Relaxed structures from a DFT study of these cases:
- tricarbonyl(1,3-cyclohexadiene)ruthenium adsorbed on a full inhibitor layer of acetic acid (bound by AcOH + NH2* → C2H3O2* + NH3; 4.3 per nm²) on amorphous Si3N4 with 4.3 NH2 and 4.3 NH per nm²
- the reaction Ru(chd)(CO)3 → Ru(chd)(CO)2* + CO (Ru(chd)(CO)3 = tricarbonyl(1,3-cyclohexadiene)ruthenium) at a full inhibitor layer of acetic acid (bound by AcOH + NH2* → C2H3O2* + NH3; 4.3 per nm²) on amorphous Si3N4 with 4.3 NH2 and 4.3 NH per nm²
- the reaction Ru(chd)(CO)3 → RuC9H8O3(NH2)* (in which the surface's Si-N bond parts, with what it took from the surface in brackets; Ru(chd)(CO)3 = tricarbonyl(1,3-cyclohexadiene)ruthenium) at a full inhibitor layer of acetic acid (bound by AcOH + NH2* → C2H3O2* + NH3; 4.3 per nm²) on amorphous Si3N4 with 4.3 NH2 and 4.3 NH per nm²
- the reaction [C2H3O2]* + Ru(chd)(CO)3 → [C2H3O2]Ru(chd)(CO)2* + CO (Ru(chd)(CO)3 = tricarbonyl(1,3-cyclohexadiene)ruthenium) at a full inhibitor layer of acetic acid (bound by AcOH + NH2* → C2H3O2* + NH3; 4.3 per nm²) on amorphous Si3N4 with 4.3 NH2 and 4.3 NH per nm²
- tricarbonyl(1,3-cyclohexadiene)ruthenium adsorbed on a full inhibitor layer of acetic acid (bound by AcOH + NH2* → C2H3O2* + NH3; 4.3 per nm²), less one molecule per cell, on amorphous Si3N4 with 4.3 NH2 and 4.3 NH per nm²
- the reaction Ru(chd)(CO)3 → RuC9H8O3(NH2)* (in which the surface's Si-N bond parts, with what it took from the surface in brackets; Ru(chd)(CO)3 = tricarbonyl(1,3-cyclohexadiene)ruthenium) at a full inhibitor layer of acetic acid (bound by AcOH + NH2* → C2H3O2* + NH3; 4.3 per nm²), less one molecule per cell, on amorphous Si3N4 with 4.3 NH2 and 4.3 NH per nm²
- the reaction Ru(chd)(CO)3 → Ru(chd)(CO)2* + CO (Ru(chd)(CO)3 = tricarbonyl(1,3-cyclohexadiene)ruthenium) at a full inhibitor layer of acetic acid (bound by AcOH + NH2* → C2H3O2* + NH3; 4.3 per nm²), less one molecule per cell, on amorphous Si3N4 with 4.3 NH2 and 4.3 NH per nm²
- the reaction [C2H3O2]* + Ru(chd)(CO)3 → [C2H3O2]Ru(chd)(CO)2* + CO (Ru(chd)(CO)3 = tricarbonyl(1,3-cyclohexadiene)ruthenium) at a full inhibitor layer of acetic acid (bound by AcOH + NH2* → C2H3O2* + NH3; 4.3 per nm²), less one molecule per cell, on amorphous Si3N4 with 4.3 NH2 and 4.3 NH per nm²

They can include metastable forms and reference structures, such as a clean host or a free molecule. Learned potentials proposed many of the starting structures, and made any amorphous part.

A slab (C18H41N41O12RuSi31), relaxed in r2SCAN+rVV10 with the first 39 atoms held:
144
Lattice="10.7284 0 0 0.5929 10.8538 0 0 0 27.5" pbc="T T F"
H 2.188 4.547 6
H 5.754 2.33 6.18
H 10.494 4.261 6.169
H 3.997 7.335 6.398
H 6.981 8.052 6.417
H 3.483 2.948 6.589
H 6.258 10.457 6.727
H 5.228 4.859 6.786
Si 1.007 4.577 6.898
H 1.956 8.568 7.009
H 10.335 1.802 7.178
N 3.734 6.919 7.282
Si 5.192 1.868 7.478
N 3.711 2.662 7.536
N 8.811 6.255 7.483
H 2.967 10.382 7.474
N 5.474 0.144 7.553
H 8.732 0.884 7.605
H 11.187 8.916 7.608
N 0.959 6.191 7.706
Si 7.428 7.49 7.714
N 8.138 0.096 7.828
Si 4.791 5.75 7.882
Si 2.231 7.385 7.867
N 10.335 8.554 8.019
N 1.193 3.546 8.275
Si 10.277 6.88 8.401
N 3.258 10.443 8.433
Si 10.619 2.415 8.501
N 6.178 6.616 8.522
Si 6.697 0.455 8.707
N 6.376 2.136 8.839
Si 2.889 3.427 8.774
Si 9.291 9.658 8.783
Si 8.696 4.95 8.914
N 7.897 8.588 8.904
N 9.094 3.269 8.985
N 3.942 4.813 9.137
N 2.371 7.853 9.543
Si 2.254 0.792 9.616
N 0.53 1.143 9.579
Si 3.479 9.261 9.64
Si 7.49 3.038 9.837
N 9.797 5.965 9.788
N 7.27 4.747 9.885
N 3.079 2.26 9.984
N 4.974 8.631 10.01
Si 6.624 8.921 10.016
Si 6.408 6.201 10.212
N 7.102 10.526 10.345
N 9.643 10.501 10.318
Si 3.932 5.089 10.831
N 3.398 10.561 10.812
Si 10.516 0.255 10.912
Si 1.981 7.08 11.111
N 7.016 7.603 11.091
N 5.005 6.291 11.236
N 2.305 5.344 11.277
Si 10.054 5.748 11.446
N 7.77 2.49 11.472
Si 8.422 10.284 11.508
Si 3.663 2.45 11.597
N 4.658 3.791 11.634
N 0.952 9.68 11.639
Si 4.732 7.95 11.656
N 10.525 4.104 11.801
N 0.393 7.054 11.75
N 3.049 8.017 12.144
N 4.739 1.251 12.155
N 10.451 1.361 12.293
Si 9.423 2.771 12.255
Si 1.451 4.233 12.329
Si 4.347 10.711 12.272
N 8.963 8.819 12.371
Si 6.429 1.706 12.493
N 2.214 2.691 12.539
N 8.733 5.996 12.508
Si 7.938 7.469 12.493
Si 10.645 8.554 12.458
H 4.871 4.101 12.581
N 5.204 9.285 12.676
N 7.266 0.273 12.864
Si 2.133 9.363 12.872
H 6.103 9.474 13.096
Si 1.267 1.401 13.207
H 8.631 5.336 13.268
N 2.914 10.852 13.316
H 7.76 0.215 13.75
O 6.274 2.701 13.84
O 9.055 3.268 13.803
O 6.85 7.406 13.767
O 1.343 4.945 13.856
N 0.861 8.798 13.896
O 3.559 5.096 14.184
C 2.424 5.304 14.565
O 0.821 1.816 14.733
H 0.916 8.185 14.695
C 5.675 2.219 14.967
C 8.94 2.686 15.017
O 5.292 1.078 15.061
C 7.014 7.485 15.083
O 8.642 1.528 15.165
H 5.139 6.538 15.386
O 8.122 7.663 15.565
H 5.743 4.243 15.69
H 5.162 8.264 15.689
C 2.092 6.002 15.844
C 5.734 7.341 15.827
C 1.595 1.885 15.862
H 2.581 6.978 15.86
H 2.771 0.157 15.983
H 10.268 3.965 16.04
H 8.616 4.56 15.986
H 1.02 6.122 15.98
C 5.582 3.234 16.059
C 9.221 3.659 16.112
O 1.947 2.954 16.286
H 1.664 10.721 16.35
C 1.893 0.567 16.49
H 4.604 3.155 16.533
H 8.336 10.763 16.467
H 2.494 5.418 16.671
H 6.34 2.989 16.809
H 5.922 7.18 16.887
H 9.032 3.213 17.085
H 6.24 9.725 17.298
H 2.125 0.705 17.543
C 10.509 8.269 17.477
O 0.923 8.467 17.509
C 8.344 10.341 17.463
Ru 8.66 8.139 17.726
C 7.135 9.737 17.912
H 9.623 0.353 18.029
C 8.582 6.374 18.365
C 8.634 0.202 18.467
H 8.226 1.203 18.658
O 8.53 5.321 18.839
C 7.21 8.994 19.108
H 6.362 8.448 19.505
C 8.546 8.959 19.675
C 9.321 10.259 19.78
H 10.362 10.03 20.015
H 8.69 8.283 20.513
H 8.936 10.847 20.622

A slab (C17H40N42O11RuSi31), relaxed in r2SCAN+rVV10 with the first 39 atoms held:
142
Lattice="10.7284 0 0 0.5929 10.8538 0 0 0 27.5" pbc="T T F"
H 2.188 4.547 6
H 5.754 2.33 6.18
H 10.494 4.261 6.169
H 3.997 7.335 6.398
H 6.981 8.052 6.417
H 3.483 2.948 6.589
H 6.258 10.457 6.727
H 5.228 4.859 6.786
Si 1.007 4.577 6.898
H 1.956 8.568 7.009
H 10.335 1.802 7.178
N 3.734 6.919 7.282
Si 5.192 1.868 7.478
N 3.711 2.662 7.536
N 8.811 6.255 7.483
H 2.967 10.382 7.474
N 5.474 0.144 7.553
H 8.732 0.884 7.605
H 11.187 8.916 7.608
N 0.959 6.191 7.706
Si 7.428 7.49 7.714
N 8.138 0.096 7.828
Si 4.791 5.75 7.882
Si 2.231 7.385 7.867
N 10.335 8.554 8.019
N 1.193 3.546 8.275
Si 10.277 6.88 8.401
N 3.258 10.443 8.433
Si 10.619 2.415 8.501
N 6.178 6.616 8.522
Si 6.697 0.455 8.707
N 6.376 2.136 8.839
Si 2.889 3.427 8.774
Si 9.291 9.658 8.783
Si 8.696 4.95 8.914
N 7.897 8.588 8.904
N 9.094 3.269 8.985
N 3.942 4.813 9.137
N 2.371 7.853 9.543
Si 2.259 0.795 9.618
N 0.537 1.146 9.576
Si 3.482 9.262 9.636
Si 7.493 3.033 9.839
N 9.797 5.96 9.788
N 7.271 4.741 9.884
N 3.09 2.258 9.985
N 4.977 8.637 10.031
Si 6.637 8.915 10.035
Si 6.418 6.195 10.212
N 7.103 10.527 10.338
N 9.642 10.521 10.322
Si 3.932 5.092 10.828
N 3.41 10.559 10.813
Si 10.518 0.274 10.915
Si 1.96 7.07 11.101
N 7.058 7.576 11.072
N 5.009 6.293 11.24
N 2.296 5.34 11.26
Si 10.033 5.739 11.447
N 7.761 2.476 11.469
Si 8.418 10.322 11.514
Si 3.671 2.45 11.602
N 4.662 3.794 11.622
Si 4.687 7.941 11.641
N 0.953 9.682 11.619
N 11.104 7.052 11.744
N 10.515 4.101 11.817
N 4.741 1.256 12.183
N 3.022 7.993 12.15
N 10.486 1.359 12.304
Si 9.397 2.756 12.335
Si 1.44 4.223 12.294
Si 4.37 10.707 12.265
Si 10.631 8.564 12.424
N 8.949 8.849 12.38
Si 6.441 1.729 12.503
N 2.215 2.697 12.525
N 8.714 5.999 12.51
Si 7.932 7.485 12.498
H 4.903 4.095 12.563
N 5.264 9.276 12.61
N 7.359 0.361 12.88
Si 2.127 9.364 12.851
Si 1.297 1.4 13.204
N 2.927 10.835 13.319
H 8.763 5.499 13.392
H 5.586 9.159 13.56
O 6.206 2.792 13.793
H 7.869 10.725 13.759
O 1.366 4.913 13.854
O 6.973 7.546 13.881
N 0.848 8.795 13.875
N 8.952 3.021 13.954
O 3.576 5.267 14.07
H 8.165 3.594 14.208
C 2.448 5.333 14.515
H 9.688 3.039 14.643
H 0.93 8.13 14.63
O 0.806 1.827 14.76
C 5.834 2.282 14.994
C 6.952 6.784 14.993
H 10.023 10.624 15.039
O 5.71 1.093 15.176
O 7.795 5.953 15.249
H 4.879 6.734 15.305
O 2.855 2.424 15.483
H 9.071 8.311 15.469
H 5.004 4.127 15.606
C 1.676 2.302 15.689
C 5.763 7.093 15.841
C 2.129 5.9 15.865
H 2.499 6.926 15.924
C 9.44 10.414 15.928
C 5.654 3.353 16.016
H 5.662 8.171 15.979
H 1.063 5.876 16.074
H 6.623 3.815 16.226
C 8.925 9.117 16.177
H 2.664 5.325 16.623
O 2.594 10.09 16.699
H 10.885 3.335 16.791
H 5.839 6.59 16.801
H 9.258 1.423 16.871
H 5.222 2.937 16.92
C 8.724 0.488 16.998
C 0.995 2.66 16.974
C 1.52 9.914 17.064
H 6.771 1.251 17.362
H 0.592 1.757 17.437
C 8.331 8.952 17.478
H 6.47 10.015 17.453
H 1.706 3.125 17.65
Ru 10.468 9.51 17.669
C 7.473 0.566 17.843
H 8.059 7.936 17.752
C 7.418 10.041 18.004
C 10.908 7.719 18.111
O 0.367 6.632 18.432
H 7.723 0.995 18.816
H 7.18 9.843 19.05
C 10.528 10.193 19.449
O 10.513 10.646 20.502

A slab (C17H40N42O11RuSi31), relaxed in r2SCAN+rVV10 with the first 39 atoms held:
142
Lattice="10.7284 0 0 0.5929 10.8538 0 0 0 27.5" pbc="T T F"
H 2.188 4.547 6
H 5.754 2.33 6.18
H 10.494 4.261 6.169
H 3.997 7.335 6.398
H 6.981 8.052 6.417
H 3.483 2.948 6.589
H 6.258 10.457 6.727
H 5.228 4.859 6.786
Si 1.007 4.577 6.898
H 1.956 8.568 7.009
H 10.335 1.802 7.178
N 3.734 6.919 7.282
Si 5.192 1.868 7.478
N 3.711 2.662 7.536
N 8.811 6.255 7.483
H 2.967 10.382 7.474
N 5.474 0.144 7.553
H 8.732 0.884 7.605
H 11.187 8.916 7.608
N 0.959 6.191 7.706
Si 7.428 7.49 7.714
N 8.138 0.096 7.828
Si 4.791 5.75 7.882
Si 2.231 7.385 7.867
N 10.335 8.554 8.019
N 1.193 3.546 8.275
Si 10.277 6.88 8.401
N 3.258 10.443 8.433
Si 10.619 2.415 8.501
N 6.178 6.616 8.522
Si 6.697 0.455 8.707
N 6.376 2.136 8.839
Si 2.889 3.427 8.774
Si 9.291 9.658 8.783
Si 8.696 4.95 8.914
N 7.897 8.588 8.904
N 9.094 3.269 8.985
N 3.942 4.813 9.137
N 2.371 7.853 9.543
Si 2.262 0.798 9.616
N 0.543 1.15 9.574
Si 3.476 9.263 9.64
Si 7.489 3.031 9.841
N 9.799 5.959 9.783
N 7.276 4.742 9.897
N 3.091 2.263 9.989
N 4.976 8.648 10.026
Si 6.634 8.92 10.033
Si 6.419 6.2 10.214
N 7.11 10.53 10.337
N 9.653 10.53 10.307
Si 3.938 5.083 10.832
N 3.403 10.562 10.815
Si 10.523 0.281 10.911
Si 1.973 7.064 11.098
N 7.03 7.592 11.09
N 5.007 6.29 11.234
N 2.31 5.336 11.281
Si 10.039 5.752 11.446
N 7.747 2.458 11.472
Si 8.437 10.32 11.496
Si 3.666 2.451 11.608
N 4.664 3.792 11.648
Si 4.701 7.943 11.634
N 0.952 9.702 11.645
N 0.386 7.057 11.719
N 10.525 4.107 11.79
N 3.032 7.997 12.131
N 4.735 1.247 12.173
N 10.464 1.376 12.287
Si 9.403 2.796 12.308
Si 1.44 4.227 12.313
N 8.967 8.847 12.337
Si 4.357 10.702 12.269
Si 10.643 8.557 12.419
Si 6.433 1.692 12.491
N 2.217 2.692 12.544
N 8.755 6.044 12.532
Si 7.935 7.505 12.506
H 4.895 4.107 12.59
N 5.267 9.28 12.614
N 7.388 0.35 12.884
Si 2.135 9.346 12.859
H 8.458 5.291 13.146
Si 1.269 1.404 13.208
N 2.914 10.836 13.331
H 5.51 9.147 13.587
H 7.768 10.626 13.686
O 6.23 2.645 13.877
N 8.979 3.286 13.875
O 1.288 4.895 13.865
N 0.87 8.725 13.875
O 7.107 7.677 13.963
H 8.053 3.26 14.266
O 3.488 4.969 14.308
H 9.637 3.813 14.431
H 1.011 7.946 14.505
H 9.268 0.621 14.631
O 0.914 1.93 14.739
C 2.34 5.066 14.684
O 6.868 5.551 14.663
C 6.861 6.732 14.901
C 5.733 2.071 15
O 5.493 0.884 15.066
O 3.724 8.249 15.165
H 11.052 10.474 15.425
C 9.852 0.52 15.549
C 10.719 1.719 15.707
H 4.896 3.86 15.759
C 5.543 3.05 16.107
C 1.919 5.347 16.091
H 1.15 6.121 16.119
H 6.234 8.333 16.202
C 3.384 8.703 16.168
C 6.634 7.324 16.258
H 9.19 0.426 16.407
H 6.501 3.513 16.352
H 1.459 4.438 16.494
H 2.865 1.05 16.559
O 10.676 2.489 16.637
H 2.775 5.638 16.694
H 5.981 6.676 16.839
H 7.603 7.376 16.763
H 5.124 2.549 16.975
H 5.484 10.615 17.207
C 2.963 0.614 17.547
O 10.776 8.408 17.676
C 1.13 8.778 17.767
Ru 2.946 9.381 17.883
C 4.715 10.732 17.963
H 0.93 1.043 18.215
C 1.887 0.604 18.467
C 3.711 7.968 18.903
C 4.613 0.002 19.389
H 5.19 0.931 19.486
O 4.213 7.158 19.542
H 5.904 10.043 19.6
C 2.71 10.711 19.665
H 1.848 10.551 20.305
C 4.036 10.841 20.384
H 3.432 0.909 20.978
H 4.145 10.021 21.096

A slab (C17H40N42O11RuSi31), relaxed in r2SCAN+rVV10 with the first 39 atoms held:
142
Lattice="10.7284 0 0 0.5929 10.8538 0 0 0 27.5" pbc="T T F"
H 2.188 4.547 6
H 5.754 2.33 6.18
H 10.494 4.261 6.169
H 3.997 7.335 6.398
H 6.981 8.052 6.417
H 3.483 2.948 6.589
H 6.258 10.457 6.727
H 5.228 4.859 6.786
Si 1.007 4.577 6.898
H 1.956 8.568 7.009
H 10.335 1.802 7.178
N 3.734 6.919 7.282
Si 5.192 1.868 7.478
N 3.711 2.662 7.536
N 8.811 6.255 7.483
H 2.967 10.382 7.474
N 5.474 0.144 7.553
H 8.732 0.884 7.605
H 11.187 8.916 7.608
N 0.959 6.191 7.706
Si 7.428 7.49 7.714
N 8.138 0.096 7.828
Si 4.791 5.75 7.882
Si 2.231 7.385 7.867
N 10.335 8.554 8.019
N 1.193 3.546 8.275
Si 10.277 6.88 8.401
N 3.258 10.443 8.433
Si 10.619 2.415 8.501
N 6.178 6.616 8.522
Si 6.697 0.455 8.707
N 6.376 2.136 8.839
Si 2.889 3.427 8.774
Si 9.291 9.658 8.783
Si 8.696 4.95 8.914
N 7.897 8.588 8.904
N 9.094 3.269 8.985
N 3.942 4.813 9.137
N 2.371 7.853 9.543
Si 2.26 0.795 9.617
N 0.539 1.144 9.57
Si 3.483 9.262 9.636
Si 7.492 3.034 9.839
N 9.797 5.959 9.786
N 7.271 4.741 9.884
N 3.086 2.261 9.989
N 4.979 8.638 10.031
Si 6.638 8.916 10.037
Si 6.419 6.197 10.212
N 7.106 10.528 10.34
N 9.644 10.521 10.318
Si 3.933 5.09 10.83
N 3.413 10.559 10.811
Si 10.519 0.276 10.909
Si 1.964 7.067 11.101
N 7.058 7.578 11.075
N 5.011 6.292 11.24
N 2.301 5.339 11.271
Si 10.036 5.737 11.445
N 7.757 2.478 11.47
Si 8.423 10.322 11.513
Si 3.669 2.451 11.607
N 4.66 3.795 11.63
Si 4.69 7.941 11.641
N 0.955 9.688 11.62
N 11.107 7.051 11.735
N 10.518 4.102 11.816
N 3.025 7.994 12.146
N 4.742 1.255 12.18
N 10.486 1.365 12.289
Si 9.397 2.758 12.33
Si 1.44 4.225 12.308
Si 4.371 10.706 12.264
Si 10.638 8.563 12.415
N 8.957 8.85 12.376
Si 6.441 1.726 12.505
N 2.219 2.699 12.542
N 8.718 6 12.508
Si 7.94 7.487 12.497
H 4.902 4.098 12.571
N 5.265 9.276 12.61
Si 2.131 9.363 12.848
N 7.363 0.359 12.88
Si 1.291 1.396 13.199
N 2.927 10.837 13.315
H 8.762 5.497 13.388
H 5.585 9.162 13.562
O 6.2 2.779 13.804
H 7.908 10.737 13.767
N 8.946 3.026 13.948
O 1.342 4.903 13.872
O 6.998 7.565 13.891
N 0.857 8.771 13.869
O 3.543 5.272 14.14
H 8.153 3.596 14.193
H 9.679 3.062 14.638
C 2.409 5.304 14.57
H 0.979 8.049 14.565
O 0.764 1.786 14.745
C 5.818 2.254 14.996
C 6.974 6.799 14.999
O 5.675 1.064 15.154
O 7.789 5.934 15.232
H 9.554 8.878 15.307
H 4.905 6.832 15.358
O 2.743 2.422 15.617
C 1.564 2.22 15.749
H 4.949 4.058 15.675
H 9.463 0.364 15.921
C 2.062 5.78 15.949
C 5.816 7.146 15.877
C 5.648 3.304 16.04
H 5.762 8.225 16.031
H 1 5.997 16.056
H 6.607 3.801 16.209
H 2.659 6.657 16.2
C 9.291 9.257 16.287
O 2.696 9.433 16.358
H 2.331 4.989 16.653
C 9.554 10.61 16.671
H 5.892 6.625 16.828
H 10.747 3.191 16.851
C 1.683 9.348 16.893
H 7.165 0.862 16.965
C 0.787 2.43 17.012
H 5.276 2.856 16.957
H 8.711 7.343 17.165
H 0.271 1.506 17.281
C 8.826 8.409 17.322
C 7.991 0.485 17.574
H 1.449 2.739 17.817
Ru 10.792 9.204 17.903
H 8.488 1.357 18.009
C 8.676 9.038 18.598
H 6.961 10.311 18.59
C 0.671 7.587 18.72
C 8.049 10.414 18.678
O 1.024 6.606 19.2
C 11.231 10.458 19.267
H 8.478 8.382 19.44
H 8.237 10.838 19.667
O 0.102 0.38 20.089

A slab (C8H32N42O8Si31), relaxed in r2SCAN+rVV10 with the first 39 atoms held:
121
Lattice="10.7284 0 0 0.5929 10.8538 0 0 0 25" pbc="T T F"
H 2.188 4.547 6
H 5.754 2.33 6.18
H 10.494 4.261 6.169
H 3.997 7.335 6.398
H 6.981 8.052 6.418
H 3.483 2.948 6.589
H 6.258 10.457 6.727
H 5.228 4.859 6.786
Si 1.007 4.577 6.898
H 1.956 8.568 7.009
H 10.335 1.802 7.179
N 3.734 6.919 7.282
Si 5.192 1.868 7.478
N 3.711 2.662 7.536
N 8.811 6.255 7.483
H 2.967 10.382 7.474
N 5.474 0.144 7.553
H 8.732 0.884 7.606
H 11.187 8.916 7.608
N 0.959 6.191 7.706
Si 7.428 7.49 7.714
N 8.138 0.096 7.828
Si 4.791 5.75 7.882
Si 2.231 7.385 7.867
N 10.335 8.554 8.019
N 1.193 3.546 8.275
Si 10.277 6.88 8.401
N 3.258 10.443 8.433
Si 10.619 2.415 8.501
N 6.178 6.616 8.522
Si 6.697 0.455 8.707
N 6.376 2.136 8.839
Si 2.889 3.427 8.774
Si 9.291 9.658 8.783
Si 8.696 4.95 8.914
N 7.897 8.588 8.904
N 9.094 3.269 8.985
N 3.942 4.813 9.137
N 2.371 7.853 9.543
Si 2.26 0.795 9.617
N 0.538 1.141 9.568
Si 3.482 9.262 9.636
Si 7.491 3.034 9.837
N 9.797 5.962 9.787
N 7.271 4.742 9.883
N 3.086 2.262 9.991
N 4.978 8.637 10.028
Si 6.637 8.917 10.035
Si 6.419 6.197 10.212
N 7.106 10.528 10.34
N 9.645 10.517 10.317
Si 3.933 5.091 10.829
N 3.412 10.559 10.813
Si 10.519 0.272 10.907
Si 1.964 7.07 11.103
N 7.054 7.58 11.076
N 5.011 6.291 11.24
N 2.301 5.341 11.271
Si 10.038 5.74 11.445
N 7.756 2.482 11.467
Si 8.424 10.317 11.512
Si 3.672 2.451 11.607
N 4.661 3.796 11.63
Si 4.693 7.941 11.639
N 0.955 9.687 11.625
N 11.108 7.052 11.746
N 10.52 4.102 11.81
N 3.027 7.996 12.146
N 4.745 1.255 12.182
N 10.487 1.366 12.281
Si 9.398 2.759 12.323
Si 1.44 4.225 12.304
Si 4.373 10.707 12.263
Si 10.639 8.565 12.432
N 8.958 8.846 12.374
Si 6.446 1.727 12.507
N 2.223 2.701 12.546
N 8.716 5.995 12.504
Si 7.941 7.484 12.496
H 4.906 4.098 12.57
N 5.263 9.276 12.608
N 7.361 0.354 12.874
Si 2.132 9.364 12.851
Si 1.29 1.397 13.192
N 2.929 10.839 13.32
H 8.766 5.498 13.387
H 5.639 9.172 13.54
O 6.201 2.769 13.812
H 7.951 10.758 13.775
N 8.944 3.025 13.936
O 1.341 4.901 13.87
O 7 7.555 13.89
N 0.863 8.782 13.88
O 3.542 5.27 14.137
H 8.16 3.598 14.197
H 9.653 2.971 14.648
C 2.408 5.295 14.568
H 0.972 8.072 14.589
O 0.746 1.788 14.73
C 5.833 2.249 15.011
C 6.965 6.775 14.99
O 5.723 1.06 15.192
O 7.774 5.906 15.222
H 4.89 6.87 15.318
H 4.926 4.051 15.647
O 2.667 2.458 15.702
C 1.487 2.226 15.768
C 5.804 7.124 15.863
C 5.629 3.313 16.036
C 2.068 5.764 15.954
H 0.994 5.842 16.11
H 2.551 6.724 16.142
H 5.792 8.196 16.067
H 6.577 3.828 16.212
H 2.488 5.043 16.658
H 10.619 3.179 16.812
H 5.845 6.558 16.79
C 0.64 2.404 16.994
H 5.249 2.872 16.952
H 0.097 1.482 17.202
H 1.258 2.685 17.842

A slab (C17H40N42O11RuSi31), relaxed in r2SCAN+rVV10 with the first 39 atoms held:
142
Lattice="10.7284 0 0 0.5929 10.8538 0 0 0 27.5" pbc="T T F"
H 2.188 4.547 6
H 5.754 2.33 6.18
H 10.494 4.261 6.169
H 3.997 7.335 6.398
H 6.981 8.052 6.417
H 3.483 2.948 6.589
H 6.258 10.457 6.727
H 5.228 4.859 6.786
Si 1.007 4.577 6.898
H 1.956 8.568 7.009
H 10.335 1.802 7.178
N 3.734 6.919 7.282
Si 5.192 1.868 7.478
N 3.711 2.662 7.536
N 8.811 6.255 7.483
H 2.967 10.382 7.474
N 5.474 0.144 7.553
H 8.732 0.884 7.605
H 11.187 8.916 7.608
N 0.959 6.191 7.706
Si 7.428 7.49 7.714
N 8.138 0.096 7.828
Si 4.791 5.75 7.882
Si 2.231 7.385 7.867
N 10.335 8.554 8.019
N 1.193 3.546 8.275
Si 10.277 6.88 8.401
N 3.258 10.443 8.433
Si 10.619 2.415 8.501
N 6.178 6.616 8.522
Si 6.697 0.455 8.707
N 6.376 2.136 8.839
Si 2.889 3.427 8.774
Si 9.291 9.658 8.783
Si 8.696 4.95 8.914
N 7.897 8.588 8.904
N 9.094 3.269 8.985
N 3.942 4.813 9.137
N 2.371 7.853 9.543
Si 2.25 0.794 9.618
N 0.531 1.145 9.581
Si 3.472 9.265 9.639
Si 7.488 3.032 9.846
N 9.808 5.952 9.784
N 7.275 4.744 9.893
N 3.091 2.252 9.976
N 4.97 8.653 10.037
Si 6.631 8.917 10.029
Si 6.42 6.201 10.214
N 7.111 10.525 10.332
N 9.656 10.505 10.32
Si 3.944 5.084 10.83
N 3.372 10.553 10.825
Si 10.511 0.287 10.932
Si 1.971 7.062 11.094
N 7.037 7.592 11.08
N 5.006 6.297 11.235
N 2.307 5.339 11.251
N 7.746 2.459 11.474
Si 10.04 5.742 11.45
Si 8.428 10.3 11.5
Si 3.679 2.449 11.586
N 4.688 3.782 11.613
Si 4.693 7.944 11.644
N 0.386 7.054 11.727
N 0.916 9.713 11.715
N 10.536 4.115 11.838
N 4.73 1.236 12.148
N 3.016 7.997 12.151
N 10.47 1.386 12.304
Si 9.393 2.793 12.341
Si 1.463 4.236 12.306
Si 4.344 10.705 12.274
Si 10.623 8.534 12.441
N 8.951 8.832 12.378
Si 6.425 1.686 12.486
N 2.227 2.7 12.508
N 8.744 6.026 12.514
Si 7.918 7.479 12.51
H 4.922 4.089 12.557
N 5.242 9.279 12.629
N 7.37 0.337 12.868
Si 2.126 9.355 12.881
Si 1.285 1.432 13.199
H 8.495 5.3 13.181
N 2.899 10.846 13.341
H 5.555 9.172 13.585
H 7.773 10.642 13.693
O 6.201 2.611 13.873
N 8.923 3.236 13.901
O 1.457 4.923 13.87
O 6.996 7.578 13.906
N 0.896 8.604 13.93
O 3.691 5.194 13.954
H 7.965 3.351 14.19
H 1.181 7.67 14.216
O 6.748 5.4 14.435
H 9.574 3.711 14.506
C 2.608 5.246 14.492
O 0.798 1.924 14.723
C 6.554 6.558 14.692
H 9.037 0.254 14.752
O 5.495 0.82 15.042
C 5.76 2 15.008
H 7.695 9.544 15.432
O 2.819 2.537 15.501
H 4.832 7.453 15.508
C 1.629 2.44 15.662
C 9.578 10.635 15.728
O 9.427 5.746 15.826
C 9.8 6.845 15.779
H 5.17 3.84 15.859
C 2.427 5.715 15.898
H 2.677 6.777 15.945
C 5.789 7.069 15.865
Ru 10.409 8.597 16.02
C 8.544 9.74 16.075
C 3.536 9.757 16.143
C 5.704 2.94 16.161
H 0.215 0.371 16.305
H 1.414 5.579 16.259
H 6.31 7.901 16.339
H 6.723 3.243 16.416
H 3.138 5.186 16.532
H 5.612 6.266 16.575
H 10.64 3.239 16.688
C 10.654 10.715 16.655
C 0.904 2.849 16.908
O 3.361 10.606 16.863
H 5.223 2.457 17.005
C 0.961 8.135 17.289
C 8.792 9.041 17.323
H 0.78 1.967 17.538
H 1.499 3.572 17.458
H 8.115 8.224 17.561
C 10.357 10.813 18.138
O 1.607 7.923 18.226
H 9.473 0.989 18.38
C 9.238 9.838 18.532
H 11.267 10.607 18.707
H 8.379 10.374 18.954
H 9.584 9.147 19.304
